Relaxed point defects in TeS3Cd4 (I-42m)

Each is one defect in a periodic cell, named by the atoms that it adds and removes. Nearby atoms may have rearranged, and its site needn't be the most stable one. Unless it was free, the lattice is the bulk crystal's, which may come from another functional.

Cd in place of one Te atom (Cd25S18Te5, charge -2), loosely relaxed in r2SCAN:
48
Lattice="3.0269 -9.0807 -6.0218 3.0269 9.0807 -6.0218 9.0807 -3.0269 6.0218" pbc="T T T"
Cd 6.057 -0.01 -11.574
S 6.026 -3.104 -8.951
S 9.206 -0.037 -8.876
Cd 4.659 1.39 -7.651
Cd 7.484 -1.467 -7.627
Cd 4.662 -4.726 -7.546
S 6.128 -6.058 -5.966
Te 3.013 -3.073 -5.99
Te 9.096 -3.053 -5.964
S 6.077 -0.016 -6.049
Cd 4.671 -1.428 -4.462
Cd 10.813 -1.422 -4.472
Cd 7.482 1.454 -4.492
Cd 4.621 4.771 -4.491
Cd 13.426 -4.627 -4.395
Cd 4.724 -7.519 -4.328
Cd 7.476 -4.665 -4.344
S 9.095 -0.003 -3.102
S 3.097 0.072 -3.116
S 6.036 3.08 -3.11
S 8.965 6.01 -3.133
S 6.029 -3.023 -2.972
S 9.081 -6.109 -2.932
S 3.072 -6.001 -2.916
S 11.977 -3.031 -2.861
Cd 1.091 -1.037 -1.89
Cd 7.679 -1.571 -1.634
Cd 10.442 1.645 -1.644
Cd 4.445 1.687 -1.638
Cd 7.653 4.422 -1.609
Cd 10.41 -4.457 -1.48
Cd 4.246 -4.227 -1.5
Cd 7.909 -7.888 -1.445
Te 6.025 -6.091 -0.201
S 9.411 -9.388 -0.053
S 2.711 -2.725 -0.131
Te 12.128 0.058 -0.071
S 8.996 -2.991 0.044
Te 6.006 -0.005 -0.036
S 8.998 2.963 -0.027
Cd 7.542 -4.524 1.514
Cd 4.3 -1.607 1.519
Cd 10.518 -1.543 1.523
Cd 10.489 -7.789 1.612
Cd 7.626 1.589 1.597
S 9.03 -6.094 2.903
S 9.091 0.015 2.994
Cd 7.985 -2.058 4.126

Cd in place of one Te atom (Cd25S18Te5, charge -4), loosely relaxed in r2SCAN:
48
Lattice="3.0269 -9.0807 -6.0218 3.0269 9.0807 -6.0218 9.0807 -3.0269 6.0218" pbc="T T T"
S 6.017 2.984 -9.068
S 9.096 -0.068 -9.033
S 6.073 -3.141 -8.921
Cd 4.659 -4.842 -7.602
Cd 7.544 -1.512 -7.607
Cd 4.6 1.449 -7.587
S 6.141 0.021 -6.086
S 11.906 0.077 -5.983
S 6.138 5.896 -6.03
S 5.784 -6.385 -5.894
Te 9.049 -3.138 -5.909
Cd 4.734 -1.44 -4.551
Cd 7.287 -4.867 -4.504
Cd 4.11 -8.084 -4.379
Cd 7.452 1.439 -4.391
Cd 4.674 4.653 -4.373
Cd 10.637 -1.389 -4.35
Cd 14.065 -4.098 -4.237
S 3.183 0.007 -3.188
S 9.089 -6.065 -3.071
S 6.065 -3.068 -3.066
S 12.018 -2.988 -2.92
S 9.046 0.05 -2.928
S 6.055 3.024 -2.931
Cd 7.626 -7.648 -1.682
Cd 4.437 -4.512 -1.691
Cd 10.446 -4.471 -1.578
Cd 7.616 -1.628 -1.584
Cd 4.332 1.625 -1.582
Cd 10.49 1.756 -1.561
Cd 7.751 4.47 -1.577
Cd 10.393 -10.394 -1.54
Cd 1.771 -1.566 -1.531
Te 12.119 -6.126 -0.038
Te 6.06 -6.045 -0.005
S 9.038 -3.037 0.019
Te 12.065 0.038 0.044
Te 6.091 0.098 0.007
S 9.353 3.36 0.058
Cd 7.857 1.859 1.442
Cd 4.405 -1.607 1.488
Cd 10.441 -7.734 1.57
Cd 7.673 -4.432 1.687
Cd 10.441 -1.628 1.662
S 5.952 -3.006 2.904
S 9.015 0.112 2.879
S 9.11 -6.104 2.954
Cd 8.988 -3.077 5.437

Cd in place of one Te atom (Cd25S18Te5, charge +1, atomic moments summing to 0.4 μB), loosely relaxed in r2SCAN:
48
Lattice="3.0269 -9.0807 -6.0218 3.0269 9.0807 -6.0218 9.0807 -3.0269 6.0218" pbc="T T T"
S 6.067 -2.973 -9.056
Cd 4.658 -4.62 -7.601
Cd 7.476 -1.363 -7.593
Cd 4.684 1.439 -7.602
S 6.028 -6.061 -6.018
Te 9.064 -3.034 -6.023
S 6.049 0.013 -6.003
S 5.993 6.096 -6.017
Cd 10.679 -1.395 -4.467
Cd 4.665 -7.496 -4.372
Cd 7.443 -4.652 -4.423
Cd 4.651 -1.397 -4.421
Cd 7.464 1.417 -4.419
Cd 4.63 4.628 -4.426
Cd 13.359 -4.773 -4.306
S 9.036 6.007 -3.072
S 6.111 -9.078 -2.956
S 9.102 -6.05 -3.027
S 3.042 -6.023 -2.999
S 6.039 -3.023 -3.008
S 12.148 -2.977 -3.045
S 3.003 0.025 -2.98
S 9.093 0.002 -3.025
S 6.042 3.03 -3.012
S 12.076 3.024 -3.031
Cd 1.718 -1.759 -1.778
Cd 10.382 -10.502 -1.736
Cd 7.731 -7.661 -1.565
Cd 4.439 -4.414 -1.566
Cd 10.498 -4.416 -1.629
Cd 7.682 -1.622 -1.625
Cd 4.451 1.641 -1.56
Cd 10.495 1.587 -1.593
Cd 7.643 4.438 -1.594
Cd 12.11 -12.048 -0.016
S 9.157 -9.126 -0.003
Te 6.056 -6.063 -0.006
Te 12.106 -6.023 -0.009
S 9.093 -3.023 -0.03
Te 6.061 -0.021 -0.012
Te 12.099 -0.013 0.01
S 9.087 3.026 -0.018
Cd 7.676 -4.423 1.544
Cd 10.518 -7.67 1.59
Cd 4.411 -1.591 1.587
Cd 10.463 -1.627 1.584
Cd 7.663 1.593 1.586
S 9.086 -0.016 3.046

Cd in place of one Te atom (Cd25S18Te5, charge -1, atomic moments summing to 0.5 μB), relaxed in r2SCAN:
48
Lattice="3.0269 -9.0807 -6.0218 3.0269 9.0807 -6.0218 9.0807 -3.0269 6.0218" pbc="T T T"
Cd 6.08 0.003 -11.582
S 6.048 -3.109 -8.944
S 9.202 -0.052 -8.886
S 6.074 3.102 -8.935
Cd 7.481 -1.456 -7.598
Cd 4.666 1.395 -7.636
Cd 4.642 -4.724 -7.543
S 6.062 -6.106 -5.951
Te 9.075 -3.075 -5.955
S 6.065 -0.014 -6.032
Cd 10.781 -1.409 -4.483
Cd 7.479 1.459 -4.484
Cd 4.639 4.754 -4.507
Cd 4.655 -1.425 -4.444
Cd 7.443 -4.689 -4.35
Cd 13.458 -4.667 -4.285
Cd 4.715 -7.485 -4.209
S 9.096 0.007 -3.089
S 3.067 0.067 -3.091
S 6.033 3.079 -3.087
S 8.973 6 -3.145
S 9.081 -6.109 -2.952
S 6.027 -3.024 -2.976
S 12.012 -3.024 -2.9
Cd 1.066 -1.092 -1.921
Cd 7.682 -1.579 -1.637
Cd 4.438 1.674 -1.625
Cd 10.449 1.651 -1.638
Cd 7.649 4.436 -1.604
Cd 7.91 -7.877 -1.457
Cd 10.423 -4.458 -1.512
Cd 4.259 -4.219 -1.495
Te 6.017 -6.103 -0.212
S 9.395 -9.409 -0.077
S 2.715 -2.714 -0.131
Te 12.127 0.058 -0.076
Te 12.091 -6.088 0.025
S 9.015 -3 0.021
Te 6.036 0.015 -0.033
S 9.068 3.04 -0.004
Cd 7.542 -4.528 1.477
Cd 4.328 -1.604 1.502
Cd 10.521 -1.549 1.513
Cd 10.479 -7.793 1.567
Cd 7.658 1.62 1.583
S 9.015 -6.112 2.872
S 9.098 0.018 2.978
Cd 7.977 -2.043 4.099

One interstitial Cd atom (Cd49S36Te12, charge +2), relaxed in r2SCAN:
97
Lattice="-9.0807 -9.0807 -6.0218 9.0807 -9.0807 -6.0218 6.0538 -6.0538 12.0437" pbc="T T T"
Cd 1.631 -16.522 -10.439
S 0.001 -15.123 -9.05
Cd 1.465 -19.509 -7.566
Cd -1.386 -16.694 -7.588
Cd -4.601 -13.498 -7.633
Cd 1.39 -13.519 -7.616
Te 2.999 -15.179 -6.054
Te -3.029 -15.115 -6.001
S -6.026 -12.1 -6.04
S -0.001 -12.115 -6.027
S 6.059 -12.112 -5.963
Te 3.054 -9.09 -6
Cd 7.564 -13.615 -4.525
Cd 1.373 -10.695 -4.455
Cd -1.397 -7.459 -4.462
Cd 4.663 -7.407 -4.463
Cd 4.634 -19.595 -4.442
Cd 1.384 -16.764 -4.419
Cd -1.395 -13.51 -4.418
Cd 4.387 -13.491 -4.409
Cd -4.62 -10.701 -4.432
Cd 7.442 -10.437 -4.414
S 3.033 -18.161 -3.038
S 0.004 -15.137 -3.013
S 6.107 -15.106 -3.02
S 9.06 -12.155 -3.023
S -3.018 -12.106 -3.014
S -6.051 -9.089 -3.03
S -0.011 -9.079 -3.023
S 6.016 -8.999 -2.955
S -3.04 -6.08 -3.035
S 3.047 -6.021 -3.033
S 2.957 -12.057 -2.949
Cd 1.799 -7.826 -1.779
Cd -1.616 -4.435 -1.762
Cd 4.456 -22.57 -1.594
Cd 1.635 -19.769 -1.597
Cd -1.608 -16.537 -1.587
Cd -4.395 -13.725 -1.592
Cd 1.576 -13.745 -1.56
Cd -1.61 -10.509 -1.599
Cd 4.446 -10.484 -1.579
Cd -4.425 -7.699 -1.613
Cd 4.377 -16.605 -1.549
Cd 7.69 -13.736 -1.323
Te 0.083 -6.14 -0.102
S 3.055 -21.166 -0.014
Te 0.027 -18.147 -0.007
Te 6.095 -18.145 -0.011
S -3.006 -15.128 0.002
S 3.048 -15.117 -0.008
Te -0.003 -12.097 0.024
S -3.038 -9.105 -0.015
S 3.04 -9.078 0.018
S 9.063 -9.088 -0.006
S 9.147 -15.189 0.079
Te 6.027 -12.073 0.066
Cd 4.456 -19.755 1.575
Cd 7.681 -16.564 1.649
Cd 1.642 -16.533 1.588
Cd -1.612 -13.732 1.606
Cd 4.435 -13.748 1.634
Cd 1.651 -10.515 1.607
Cd 7.697 -10.482 1.635
Cd -1.566 -7.842 1.581
Cd 4.475 -7.689 1.609
Cd 1.789 -4.491 1.572
Cd 10.52 -13.724 1.652
S 3.05 -18.151 2.993
S 9.098 -18.194 3.031
S 0.02 -15.135 3.001
S 6.073 -15.138 3.026
S 12.151 -15.141 3.031
S -3.023 -12.1 2.997
S 3.04 -12.118 3.029
S 9.1 -12.11 3.027
S 0.045 -9.107 3.045
S 6.073 -9.083 3.03
S 3.061 -6.089 3.046
Cd -1.369 -16.757 4.402
Cd 4.653 -16.756 4.426
Cd 10.665 -16.707 4.361
Cd 1.412 -13.52 4.429
Cd 7.489 -13.527 4.432
Cd -1.404 -10.729 4.428
Cd 4.672 -10.716 4.425
Cd 1.442 -7.489 4.46
Te -2.976 -15.11 5.989
Te 3.036 -15.138 6.016
S 0.007 -12.115 6.019
S 6.081 -12.119 6.015
Te 3.063 -9.106 6.037
Te 3.018 -3.059 6.01
Cd 1.404 -10.705 7.593
Cd 7.475 -10.69 7.575
Cd 4.666 -7.447 7.595
S 6.085 -9.066 9.01

One S vacancy (Cd48S35Te12, charge -2), relaxed in r2SCAN:
95
Lattice="-9.0807 -9.0807 -6.0218 9.0807 -9.0807 -6.0218 6.0538 -6.0538 12.0437" pbc="T T T"
Cd 1.635 -16.555 -10.452
S 0.035 -15.116 -9.077
Cd 1.436 -13.618 -7.561
S 0.006 -12.152 -6.01
S 5.977 -12.191 -6.043
Te 2.998 -9.127 -6.007
Te 2.798 -15.395 -5.867
Cd 4.563 -19.59 -4.477
Cd 4.527 -13.65 -4.489
Cd -1.443 -13.617 -4.459
Cd 0.969 -17.21 -4.356
Cd 1.422 -10.777 -4.395
Cd 7.403 -10.786 -4.434
Cd -4.639 -10.71 -4.448
Cd -1.427 -7.473 -4.405
Cd 4.648 -7.504 -4.442
S 9.074 -12.175 -3.082
S -6.004 -9.089 -3.066
S 6.021 -9.129 -3.068
S 3.083 -18.175 -2.961
S -0.016 -15.096 -2.953
S 6.058 -15.106 -3.005
S -3.035 -12.146 -3.035
S 3.068 -12.145 -2.976
S -0.005 -9.119 -3.018
S -3.069 -6.077 -2.995
S 3.046 -6.079 -3.013
Cd 10.038 -10.065 -1.671
Cd 8.123 -8.147 -1.668
Cd 1.645 -19.799 -1.605
Cd 4.452 -16.539 -1.592
Cd 1.617 -13.741 -1.57
Cd 7.655 -13.657 -1.572
Cd -1.649 -10.517 -1.606
Cd 4.532 -10.541 -1.564
Cd -4.517 -7.671 -1.554
Cd 1.641 -7.724 -1.617
Cd 4.578 -4.584 -1.554
Cd -1.631 -4.452 -1.608
Te 11.871 -11.874 -0.153
Te 6.3 -6.316 -0.154
Te 0.013 -18.125 -0.018
Te 6.09 -18.144 0.006
S 3.108 -15.077 0.035
S 9.096 -15.118 -0.005
Te 0.007 -12.086 0.024
S -3.035 -9.09 -0.003
S 3.068 -9.091 -0.013
Te 0.004 -6.09 -0.043
S 3.107 -3.115 -0.041
Te 0 -0.064 0.007
Te 6.319 -11.876 0.14
Cd 4.586 -13.606 1.532
Cd 4.473 -19.795 1.588
Cd 7.736 -16.552 1.611
Cd 1.678 -16.535 1.586
Cd -1.625 -13.729 1.593
Cd 10.516 -13.645 1.556
Cd 1.648 -10.453 1.599
Cd -1.641 -7.658 1.591
Cd 4.52 -7.651 1.561
Cd 1.619 -4.455 1.563
Cd 8.137 -10.05 1.661
S 3.053 -18.186 3.015
S 0.008 -15.151 2.997
S 6.085 -15.135 2.992
S 12.097 -15.111 2.996
S -3.062 -12.108 2.983
S 3.059 -12.097 2.991
S 0 -9.06 3.002
S 3.056 -6.055 2.979
S 9.082 -18.205 3.053
S 9.103 -12.159 3.069
S 6.017 -9.068 3.059
Cd -1.359 -16.799 4.443
Cd 4.703 -16.781 4.407
Cd 10.703 -16.741 4.417
Cd 1.44 -13.524 4.395
Cd 7.468 -13.52 4.442
Cd 13.532 -13.532 4.446
Cd -1.433 -10.697 4.391
Cd 4.649 -10.686 4.448
Cd 1.418 -7.43 4.409
Cd 7.403 -7.41 4.422
Cd 4.519 -4.529 4.473
Te 3.061 -15.156 5.988
S -0.004 -12.121 5.964
S 12.121 -12.127 6.038
Te 2.997 -9.078 6.041
S 5.975 -5.985 6.023
S 6.05 -12.113 6.055
Cd 1.372 -10.726 7.608
Cd 7.503 -10.691 7.611
Cd 4.64 -7.455 7.623
S 6.057 -9.088 9.03

One Cd vacancy (Cd47S36Te12, charge -2), relaxed in r2SCAN:
95
Lattice="-9.0807 -9.0807 -6.0218 9.0807 -9.0807 -6.0218 6.0538 -6.0538 12.0437" pbc="T T T"
Te 0.281 -17.88 -11.746
S 0.017 -15.152 -9.114
Cd 1.475 -19.503 -7.691
Cd -1.335 -16.687 -7.691
Cd 1.329 -13.585 -7.689
Cd -4.648 -13.486 -7.594
Te 3.057 -15.106 -6.05
S 0.009 -18.154 -6.047
S -6.052 -12.084 -6.013
S 0.018 -12.114 -6.019
S 6.093 -12.067 -6.013
Te 3.043 -9.075 -6.019
Cd 7.597 -10.564 -4.565
Cd 1.434 -16.745 -4.474
Cd 4.664 -19.598 -4.415
Cd -1.402 -13.524 -4.441
Cd 4.674 -13.495 -4.445
Cd -4.666 -10.68 -4.364
Cd 1.406 -10.693 -4.429
Cd -1.446 -7.459 -4.424
Cd 4.682 -7.448 -4.418
S -6.064 -9.07 -3.084
S 3.032 -18.156 -3.021
S 0.015 -15.143 -3.017
S 6.066 -15.12 -3.004
S -3.001 -12.126 -3.001
S 3.037 -12.1 -3.009
S 9.087 -12.08 -3.023
S -0.003 -9.074 -3.004
S 6.083 -9.075 -3.023
S -3.056 -6.056 -3.004
S 3.036 -6.045 -3.004
Cd -4.5 -7.758 -1.655
Cd 1.653 -19.795 -1.591
Cd -1.612 -16.535 -1.587
Cd 4.448 -16.543 -1.588
Cd -4.432 -13.714 -1.574
Cd 1.625 -13.722 -1.596
Cd 7.715 -13.706 -1.607
Cd -1.625 -10.485 -1.579
Cd 4.468 -10.465 -1.617
Cd 1.622 -7.664 -1.589
Cd -1.645 -4.433 -1.615
Cd 4.575 -22.714 -1.435
S 3.052 -21.189 0
Te 0.014 -18.165 0.003
Te 6.042 -18.178 -0.014
S 3.027 -15.134 0.008
S 9.093 -15.131 0.021
Te 0.002 -12.114 0.018
Te 6.063 -12.108 -0.001
Te 12.085 -12.104 0.007
S -3.03 -9.076 0.013
S 3.035 -9.083 0
Te 6.059 -6.069 -0.011
Te 0.004 -6.031 0.001
Cd 7.677 -16.581 1.59
Cd 1.592 -16.513 1.629
Cd -1.629 -13.726 1.641
Cd 4.443 -13.729 1.607
Cd 10.524 -13.745 1.635
Cd 1.63 -10.487 1.612
Cd 7.699 -10.469 1.579
Cd -1.612 -7.67 1.593
Cd 4.439 -7.662 1.599
Cd 1.633 -4.401 1.608
Cd 4.453 -19.806 1.661
S 9.081 -18.192 3.01
S 3.016 -18.137 3.016
S -0.015 -15.129 3.047
S 6.069 -15.139 3.017
S -3.032 -12.115 3.045
S 3.044 -12.105 3.023
S 9.082 -12.105 3.017
S 0.012 -9.067 3.015
S 6.058 -9.08 3.018
S 3.03 -6.053 3.026
S 12.147 -15.127 3.073
Cd 4.647 -16.752 4.448
Cd 10.694 -16.783 4.411
Cd 7.457 -13.505 4.445
Cd 1.359 -13.451 4.475
Cd -1.342 -10.744 4.466
Cd 4.635 -10.682 4.457
Cd 1.427 -7.475 4.457
Cd -1.519 -16.613 4.593
Te 3.013 -15.139 6.013
S -0.115 -12.219 6.035
S 6.055 -6.058 6.037
S 6.059 -12.091 6.052
Te 2.998 -9.114 6.091
Cd 1.275 -10.84 7.558
Cd 4.641 -7.465 7.643
Cd 7.455 -10.661 7.661
S 6.07 -9.037 9.092
